Relaxed structures: Pm-3m KHgF3(100) on P4/nmm BaZrN2(001)

4 cells of KHgF3(100) on 5 of BaZrN2(001), with [001] along [120]; the film is strained by +3.2% and +3.2% in the plane and −1.9% along its normal. The learned potential PET-MAD placed the film on the substrate, for up to three pairs of terminations. DFT then relaxed up to 6 Å on each side of the interface, with the rest of the substrate held and the rest of the film rigid, and the same atoms of each slab alone.

The interface (30 Ba, 60 F, 20 Hg, 20 K, 60 N and 30 Zr atoms), relaxed in r2SCAN+rVV10:
220
Lattice="4.1627 8.3253 0 -8.3253 4.1627 0 0 0 57.6" pbc="T T F"
Ba -4.155 2.078 6.773
Ba 0.007 2.078 6.773
Ba -4.155 6.241 6.773
Ba 0.008 6.241 6.773
Ba -4.155 10.404 6.773
N -6.248 4.157 7.122
N -2.086 4.157 7.122
N 2.077 4.157 7.122
N -2.085 8.32 7.122
N 2.077 8.32 7.122
Zr -6.243 4.161 9.098
Zr -2.081 4.161 9.098
Zr -6.243 8.323 9.098
Zr -2.081 8.323 9.098
Zr 2.082 8.323 9.098
N -2.082 2.079 9.834
N -4.16 4.159 9.832
N 0.002 4.159 9.832
N -6.244 6.242 9.834
N -2.082 6.242 9.834
N 2.081 6.242 9.834
N -4.16 8.322 9.832
N 0.002 8.322 9.832
N -2.082 10.404 9.834
N -4.16 12.485 9.832
Zr -4.163 2.081 10.555
Zr 0 2.081 10.555
Zr -4.163 6.244 10.555
Zr 0 6.244 10.555
Zr -4.163 10.406 10.555
N -4.163 2.081 12.544
N 0 2.081 12.544
N -4.163 6.244 12.544
N 0 6.244 12.544
N -4.163 10.407 12.544
Ba -6.244 4.163 12.727
Ba -2.081 4.163 12.727
Ba 2.081 4.163 12.727
Ba -2.081 8.325 12.727
Ba 2.081 8.325 12.727
Ba -4.163 2.081 15.272
Ba 0 2.081 15.272
Ba -4.163 6.244 15.272
Ba 0 6.244 15.272
Ba -4.163 10.407 15.272
N -6.244 4.163 15.455
N -2.081 4.163 15.455
N 2.081 4.163 15.455
N -2.081 8.325 15.455
N 2.081 8.325 15.455
Zr -6.244 4.163 17.446
Zr -2.081 4.163 17.446
Zr 2.081 4.163 17.446
Zr -2.081 8.325 17.446
Zr 2.081 8.325 17.446
N 0 0 18.18
N -2.081 2.081 18.18
N -4.163 4.163 18.18
N 0 4.163 18.18
N -6.244 6.244 18.18
N -2.081 6.244 18.18
N 2.081 6.244 18.18
N -4.163 8.325 18.18
N 0 8.325 18.18
N -2.081 10.407 18.18
Zr -4.163 2.081 18.914
Zr 0 2.081 18.914
Zr -4.163 6.244 18.914
Zr 0 6.244 18.914
Zr -4.163 10.407 18.914
N -4.163 2.081 20.906
N 0 2.081 20.906
N -4.163 6.244 20.906
N 0 6.244 20.906
N -4.163 10.407 20.906
Ba -6.244 4.163 21.089
Ba -2.081 4.163 21.089
Ba 2.081 4.163 21.089
Ba -2.081 8.325 21.089
Ba 2.081 8.325 21.089
Ba -4.163 2.081 23.634
Ba 0 2.081 23.634
Ba -4.163 6.244 23.634
Ba 0 6.244 23.634
Ba -4.163 10.407 23.634
N -6.244 4.163 23.816
N -2.081 4.163 23.816
N 2.081 4.163 23.816
N -2.081 8.325 23.816
N 2.081 8.325 23.816
Zr -2.1 4.147 25.832
Zr -6.242 4.155 25.812
Zr -6.235 8.328 25.811
Zr -2.1 8.334 25.8
Zr 2.105 8.34 25.809
N 0 8.367 26.422
N 0.002 4.125 26.467
N -6.231 6.234 26.503
N -2.138 6.246 26.465
N 2.123 6.259 26.479
N -2.071 2.072 26.617
N -4.184 4.138 26.593
N -8.305 4.179 26.572
N -4.165 8.333 26.554
N -2.094 10.409 26.557
Zr -0.014 6.252 27.143
Zr 0.046 2.103 27.322
Zr -4.188 6.263 27.302
Zr -4.167 10.405 27.312
Zr -0.005 10.363 27.299
N -0.036 6.336 29.036
N 0.176 2.053 29.304
N -4.242 6.256 29.282
N -0.119 10.217 29.284
N -4.181 10.466 29.296
Ba -6.048 4.109 29.447
Ba -2.079 8.073 29.613
Ba 2.033 8.37 29.598
Ba 1.788 4.664 29.99
Ba -1.92 4.224 30.098
Hg 0.505 2.013 31.336
Hg -4.284 6.362 31.403
F -1.875 6.394 31.446
Hg -0.275 10.035 31.355
Hg -4.159 10.613 31.379
F -1.936 1.802 31.535
F -4.018 3.984 31.529
F 1.668 6.897 31.524
F -6.669 3.982 31.799
F -0.081 4.333 31.797
F -2.475 9.035 32.004
F -5.391 8.284 32.175
K -0.076 6.422 33.317
F 0.872 2.171 33.395
F -0.146 9.639 33.435
F -3.695 5.869 33.49
F -4.444 11.095 33.463
K -1.828 2.097 34.051
K -5.956 4.221 34.106
K -3.897 8.438 34.143
F 0.185 1.075 35.629
F -3.978 3.156 35.629
Hg 1.226 3.156 35.629
F -0.856 4.197 35.629
Hg -2.937 5.237 35.629
F 2.267 5.237 35.629
F -5.018 6.278 35.629
F -1.896 7.319 35.629
Hg 3.307 7.319 35.629
F 1.226 8.359 35.629
Hg -0.855 9.4 35.629
F -2.937 10.441 35.629
K -1.896 2.115 37.84
F 1.226 3.156 37.84
K -6.059 4.197 37.84
F -2.937 5.237 37.84
K 0.185 6.278 37.84
F 3.307 7.319 37.84
K -3.978 8.359 37.84
F -0.855 9.4 37.84
F 0.185 1.075 40.051
F -3.978 3.156 40.051
Hg 1.226 3.156 40.051
F -0.856 4.197 40.051
Hg -2.937 5.237 40.051
F 2.267 5.237 40.051
F -5.018 6.278 40.051
F -1.896 7.319 40.051
Hg 3.307 7.319 40.051
F 1.226 8.359 40.051
Hg -0.855 9.4 40.051
F -2.937 10.441 40.051
K -1.896 2.115 42.262
F 1.226 3.156 42.262
K -6.059 4.197 42.262
F -2.937 5.237 42.262
K 0.185 6.278 42.262
F 3.307 7.319 42.262
K -3.978 8.359 42.262
F -0.855 9.4 42.262
F 0.185 1.075 44.473
F -3.978 3.156 44.473
Hg 1.226 3.156 44.473
F -0.856 4.197 44.473
Hg -2.937 5.237 44.473
F 2.267 5.237 44.473
F -5.018 6.278 44.473
F -1.896 7.319 44.473
Hg 3.307 7.319 44.473
F 1.226 8.359 44.473
Hg -0.855 9.4 44.473
F -2.937 10.441 44.473
K -2.077 1.808 46.479
K -6.239 3.889 46.479
K 0.005 5.97 46.479
K -4.158 8.052 46.479
F 1.447 3.581 46.65
F -2.716 5.662 46.65
F 3.528 7.744 46.65
F -0.634 9.825 46.65
F -1.018 3.74 48.264
F -5.181 5.821 48.264
F 1.063 7.903 48.264
F -3.099 9.984 48.264
Hg 1.254 2.901 48.778
Hg -2.908 4.983 48.778
Hg 3.336 7.064 48.778
Hg -0.827 9.145 48.778
F -3.709 2.803 49.016
F -7.872 4.885 49.016
F -1.628 6.966 49.016
F -5.79 9.047 49.016
K -1.615 1.814 50.318
K -5.777 3.895 50.318
K 0.467 5.976 50.318
K -3.696 8.057 50.318
F 0.471 3.359 50.76
F -3.692 5.44 50.76
F 2.552 7.522 50.76
F -1.611 9.603 50.76

The strained slab of Pm-3m KHgF3(100) alone (60 F, 20 Hg and 20 K atoms), relaxed in r2SCAN+rVV10:
100
Lattice="4.1627 8.3253 0 -8.3253 4.1627 0 0 0 33.6" pbc="T T F"
Hg 0.909 3.61 7.084
F 2.169 5.163 7.096
F -1.012 5.387 7.133
Hg -2.984 5.775 7.076
F -4.925 6.259 7.096
Hg 3.228 7.851 7.08
F -2.524 8.346 7.148
F 1.293 8.351 7.082
Hg -1.192 9.851 7.103
F -0.437 2.117 7.154
F -4.124 3.103 7.153
F -3.128 11.616 7.151
F -3.164 4.897 9.239
F 3.021 6.98 9.244
F -6.706 7.197 9.239
F -0.469 9.248 9.243
K -2.339 2.338 9.344
K -5.849 4.653 9.293
K -4.424 8.609 9.329
K 0.351 6.705 9.352
F 0.169 1.086 11.419
F -3.993 3.168 11.419
Hg 1.21 3.168 11.419
F -0.871 4.208 11.419
Hg -2.953 5.249 11.419
F 2.251 5.249 11.419
F -5.034 6.29 11.419
F -1.912 7.33 11.419
Hg 3.291 7.33 11.419
F 1.21 8.371 11.419
Hg -0.871 9.412 11.419
F -2.953 10.452 11.419
K -1.912 2.127 13.63
F 1.21 3.168 13.63
K -6.075 4.208 13.63
F -2.953 5.249 13.63
K 0.169 6.29 13.63
F 3.291 7.33 13.63
K -3.993 8.371 13.63
F -0.871 9.412 13.63
F 0.169 1.086 15.841
F -3.993 3.168 15.841
Hg 1.21 3.168 15.841
F -0.871 4.208 15.841
Hg -2.953 5.249 15.841
F 2.251 5.249 15.841
F -5.034 6.29 15.841
F -1.912 7.33 15.841
Hg 3.291 7.33 15.841
F 1.21 8.371 15.841
Hg -0.871 9.412 15.841
F -2.953 10.452 15.841
K -1.912 2.127 18.052
F 1.21 3.168 18.052
K -6.075 4.208 18.052
F -2.953 5.249 18.052
K 0.169 6.29 18.052
F 3.291 7.33 18.052
K -3.993 8.371 18.052
F -0.871 9.412 18.052
F 0.169 1.086 20.263
F -3.993 3.168 20.263
Hg 1.21 3.168 20.263
F -0.871 4.208 20.263
Hg -2.953 5.249 20.263
F 2.251 5.249 20.263
F -5.034 6.29 20.263
F -1.912 7.33 20.263
Hg 3.291 7.33 20.263
F 1.21 8.371 20.263
Hg -0.871 9.412 20.263
F -2.953 10.452 20.263
K -2.093 1.819 22.269
K -6.255 3.901 22.269
K -0.011 5.982 22.269
K -4.174 8.063 22.269
F 1.431 3.593 22.441
F -2.732 5.674 22.441
F 3.512 7.755 22.441
F -0.65 9.837 22.441
F -1.034 3.752 24.055
F -5.197 5.833 24.055
F 1.048 7.914 24.055
F -3.115 9.995 24.055
Hg 1.238 2.913 24.568
Hg -2.924 4.994 24.568
Hg 3.32 7.075 24.568
Hg -0.843 9.157 24.568
F -3.725 2.815 24.807
F -7.887 4.896 24.807
F -1.644 6.977 24.807
F -5.806 9.059 24.807
K -1.631 1.825 26.108
K -5.793 3.906 26.108
K 0.451 5.988 26.108
K -3.712 8.069 26.108
F 0.455 3.37 26.55
F -3.708 5.452 26.55
F 2.536 7.533 26.55
F -1.626 9.614 26.55

The interface (30 Ba, 60 F, 20 Hg, 20 K, 60 N and 30 Zr atoms), relaxed in r2SCAN+rVV10:
220
Lattice="4.1627 8.3253 0 -8.3253 4.1627 0 0 0 57.6" pbc="T T F"
Ba -4.155 2.078 6.621
Ba 0.007 2.078 6.621
Ba -4.155 6.241 6.621
Ba 0.008 6.241 6.621
Ba -4.155 10.404 6.621
N -6.248 4.157 6.969
N -2.086 4.157 6.969
N 2.077 4.157 6.969
N -2.085 8.32 6.969
N 2.077 8.32 6.969
Zr -6.243 4.161 8.945
Zr -2.081 4.161 8.945
Zr -6.243 8.323 8.945
Zr -2.081 8.323 8.945
Zr 2.082 8.323 8.945
N -2.082 2.079 9.682
N -4.16 4.159 9.679
N 0.002 4.159 9.679
N -6.244 6.242 9.682
N -2.082 6.242 9.682
N 2.081 6.242 9.682
N -4.16 8.322 9.679
N 0.002 8.322 9.679
N -2.082 10.404 9.682
N -4.16 12.485 9.679
Zr -4.163 2.081 10.403
Zr 0 2.081 10.403
Zr -4.163 6.244 10.403
Zr 0 6.244 10.403
Zr -4.163 10.406 10.403
N -4.163 2.081 12.392
N 0 2.081 12.392
N -4.163 6.244 12.392
N 0 6.244 12.392
N -4.163 10.407 12.392
Ba -6.244 4.163 12.575
Ba -2.081 4.163 12.575
Ba 2.081 4.163 12.575
Ba -2.081 8.325 12.575
Ba 2.081 8.325 12.575
Ba -4.163 2.081 15.12
Ba 0 2.081 15.12
Ba -4.163 6.244 15.12
Ba 0 6.244 15.12
Ba -4.163 10.407 15.12
N -6.244 4.163 15.303
N -2.081 4.163 15.303
N 2.081 4.163 15.303
N -2.081 8.325 15.303
N 2.081 8.325 15.303
Zr -6.244 4.163 17.294
Zr -2.081 4.163 17.294
Zr 2.081 4.163 17.294
Zr -2.081 8.325 17.294
Zr 2.081 8.325 17.294
N 0 0 18.028
N -2.081 2.081 18.028
N -4.163 4.163 18.028
N 0 4.163 18.028
N -6.244 6.244 18.028
N -2.081 6.244 18.028
N 2.081 6.244 18.028
N -4.163 8.325 18.028
N 0 8.325 18.028
N -2.081 10.407 18.028
Zr -4.163 2.081 18.762
Zr 0 2.081 18.762
Zr -4.163 6.244 18.762
Zr 0 6.244 18.762
Zr -4.163 10.407 18.762
N -4.163 2.081 20.754
N 0 2.081 20.754
N -4.163 6.244 20.754
N 0 6.244 20.754
N -4.163 10.407 20.754
Ba -6.244 4.163 20.937
Ba -2.081 4.163 20.937
Ba 2.081 4.163 20.937
Ba -2.081 8.325 20.937
Ba 2.081 8.325 20.937
Ba -4.163 2.081 23.481
Ba 0 2.081 23.481
Ba -4.163 6.244 23.481
Ba 0 6.244 23.481
Ba -4.163 10.407 23.481
N -6.244 4.163 23.664
N -2.081 4.163 23.664
N 2.081 4.163 23.664
N -2.081 8.325 23.664
N 2.081 8.325 23.664
Zr -6.226 4.169 25.684
Zr -2.081 4.155 25.681
Zr 2.075 4.16 25.672
Zr 2.078 8.35 25.668
Zr -2.074 8.35 25.664
N 0.004 0.013 26.312
N -2.075 6.254 26.302
N 2.076 6.255 26.281
N 0.001 8.347 26.342
N -4.161 8.352 26.307
N -2.078 2.087 26.396
N -0.007 4.143 26.366
N -4.154 4.169 26.408
N -6.235 6.242 26.365
N -2.077 10.416 26.378
Zr -4.133 6.294 27.111
Zr 0.011 6.252 27.082
Zr -4.193 10.44 27.111
Zr 0.016 2.052 27.175
Zr -0.003 10.406 27.18
N 0.037 6.237 29.019
N 0.026 2.015 29.142
N -4.057 6.417 29.057
N -0.091 10.332 29.146
N -4.309 10.363 29.053
Ba -1.813 4.241 29.706
Ba -2.232 8.475 29.675
Ba -5.794 4.442 29.913
Ba 1.734 8.102 29.95
Ba -6.149 8.436 30.002
F -3.645 4.283 31.434
F -0.092 4.133 31.549
F -0.69 7.946 31.671
F -3.973 8.649 31.735
F -5.952 6.335 31.902
F 2.196 6.336 31.878
K -0.146 1.642 31.972
F -6.859 3.582 32.145
F 1.755 9.124 32.541
K -0.422 10.479 32.527
K -3.114 6.452 32.744
K 1.656 4.239 33.339
Hg -3.891 10.251 33.313
Hg 0.678 7.393 33.461
Hg -6.019 5.182 34.052
F -2.181 9.011 34.178
F -4.138 4.099 34.273
F -0.538 5.821 34.402
F 0.452 2.195 34.453
F 2.607 6.344 34.654
F -4.905 7.074 34.732
F -3.028 11.713 34.899
Hg -1.736 3.65 35.016
F 0.55 8.453 35.52
K -2.628 7.076 35.994
K 3.252 8.724 35.97
K -0.837 10.721 36.05
K 1.39 4.774 36.339
F -2.786 1.654 37.726
F 0.336 2.694 37.726
F -6.949 3.735 37.726
Hg -1.746 3.735 37.726
F -3.827 4.776 37.726
Hg -5.908 5.816 37.726
F -0.705 5.816 37.726
F 2.417 6.857 37.726
F -4.868 7.898 37.726
Hg 0.336 7.898 37.726
F -1.746 8.938 37.726
Hg -3.827 9.979 37.726
K -0.705 0.613 39.937
K -4.868 2.694 39.937
F -1.746 3.735 39.937
K 1.376 4.776 39.937
F -5.908 5.816 39.937
K -2.786 6.857 39.937
F 0.336 7.898 39.937
F -3.827 9.979 39.937
F -2.786 1.654 42.148
F 0.336 2.694 42.148
F -6.949 3.735 42.148
Hg -1.746 3.735 42.148
F -3.827 4.776 42.148
Hg -5.908 5.816 42.148
F -0.705 5.816 42.148
F 2.417 6.857 42.148
F -4.868 7.898 42.148
Hg 0.336 7.898 42.148
F -1.746 8.938 42.148
Hg -3.827 9.979 42.148
K -0.705 0.613 44.359
K -4.868 2.694 44.359
F -1.746 3.735 44.359
K 1.376 4.776 44.359
F -5.908 5.816 44.359
K -2.786 6.857 44.359
F 0.336 7.898 44.359
F -3.827 9.979 44.359
F -2.786 1.654 46.57
F 0.336 2.694 46.57
F -6.949 3.735 46.57
Hg -1.746 3.735 46.57
F -3.827 4.776 46.57
Hg -5.908 5.816 46.57
F -0.705 5.816 46.57
F 2.417 6.857 46.57
F -4.868 7.898 46.57
Hg 0.336 7.898 46.57
F -1.746 8.938 46.57
Hg -3.827 9.979 46.57
F -1.756 3.728 48.765
F -5.919 5.809 48.765
F 0.325 7.89 48.765
F -3.837 9.972 48.765
K -0.706 0.615 48.922
K -4.868 2.697 48.922
K 1.376 4.778 48.922
K -2.787 6.859 48.922
F -2.804 1.657 50.885
F 0.323 2.7 50.884
F -6.967 3.738 50.885
F -3.839 4.781 50.884
F -0.723 5.819 50.885
F 2.405 6.863 50.884
F -4.885 7.901 50.885
F -1.758 8.944 50.884
Hg -1.761 3.739 51.006
Hg -5.924 5.821 51.006
Hg 0.32 7.902 51.006
Hg -3.842 9.983 51.006

The strained slab of Pm-3m KHgF3(100) alone (60 F, 20 Hg and 20 K atoms), relaxed in r2SCAN+rVV10:
100
Lattice="4.1627 8.3253 0 -8.3253 4.1627 0 0 0 33.6" pbc="T T F"
F -3.613 10.665 7.038
F -1.908 4.191 7.092
F -7.279 6.076 7.091
F -0.415 7.131 7.078
K -1.028 10.753 7.426
K 0.715 4.55 7.504
K 3.236 8.637 7.454
K -2.972 6.572 7.596
F -5.088 7.788 8.649
F 1.173 9.751 8.608
F -4.495 4.478 8.852
Hg -6.42 5.78 9.04
Hg -4.166 9.928 9.003
Hg -2.185 3.654 9.122
F 1.901 6.377 9.135
Hg -0.055 7.715 9.099
F -1.956 9.155 9.27
F -7.763 3.883 9.646
F 0.01 2.965 9.713
F -1.53 5.913 9.727
F -2.659 3.195 11.176
F -5.815 6.066 11.156
F 0.305 8.332 11.158
F -4.329 9.385 11.163
K -1.24 0.796 11.316
K 1.332 4.616 11.3
K -1.083 10.853 11.323
K -3.28 6.879 11.45
F -3.143 1.589 13.317
F -0.021 2.63 13.317
F -7.306 3.671 13.317
Hg -2.102 3.671 13.317
F -4.184 4.711 13.317
Hg -6.265 5.752 13.317
F -1.062 5.752 13.317
F 2.06 6.793 13.317
F -5.224 7.833 13.317
Hg -0.021 7.833 13.317
F -2.102 8.874 13.317
Hg -4.184 9.915 13.317
K -1.062 0.548 15.528
K -5.224 2.63 15.528
F -2.102 3.671 15.528
K 1.02 4.711 15.528
F -6.265 5.752 15.528
K -3.143 6.793 15.528
F -0.021 7.833 15.528
F -4.184 9.915 15.528
F -3.143 1.589 17.739
F -0.021 2.63 17.739
F -7.306 3.671 17.739
Hg -2.102 3.671 17.739
F -4.184 4.711 17.739
Hg -6.265 5.752 17.739
F -1.062 5.752 17.739
F 2.06 6.793 17.739
F -5.224 7.833 17.739
Hg -0.021 7.833 17.739
F -2.102 8.874 17.739
Hg -4.184 9.915 17.739
K -1.062 0.548 19.951
K -5.224 2.63 19.951
F -2.102 3.671 19.951
K 1.02 4.711 19.951
F -6.265 5.752 19.951
K -3.143 6.793 19.951
F -0.021 7.833 19.951
F -4.184 9.915 19.951
F -3.143 1.589 22.162
F -0.021 2.63 22.162
F -7.306 3.671 22.162
Hg -2.102 3.671 22.162
F -4.184 4.711 22.162
Hg -6.265 5.752 22.162
F -1.062 5.752 22.162
F 2.06 6.793 22.162
F -5.224 7.833 22.162
Hg -0.021 7.833 22.162
F -2.102 8.874 22.162
Hg -4.184 9.915 22.162
F -2.113 3.663 24.357
F -6.275 5.745 24.357
F -0.031 7.826 24.357
F -4.194 9.907 24.357
K -1.062 0.551 24.513
K -5.225 2.632 24.513
K 1.019 4.713 24.513
K -3.144 6.795 24.513
F -3.161 1.592 26.477
F -0.033 2.636 26.475
F -7.324 3.674 26.477
F -4.196 4.717 26.475
F -1.079 5.755 26.477
F 2.048 6.798 26.475
F -5.242 7.836 26.477
F -2.115 8.88 26.475
Hg -2.118 3.675 26.598
Hg -6.28 5.756 26.598
Hg -0.036 7.838 26.598
Hg -4.199 9.919 26.598
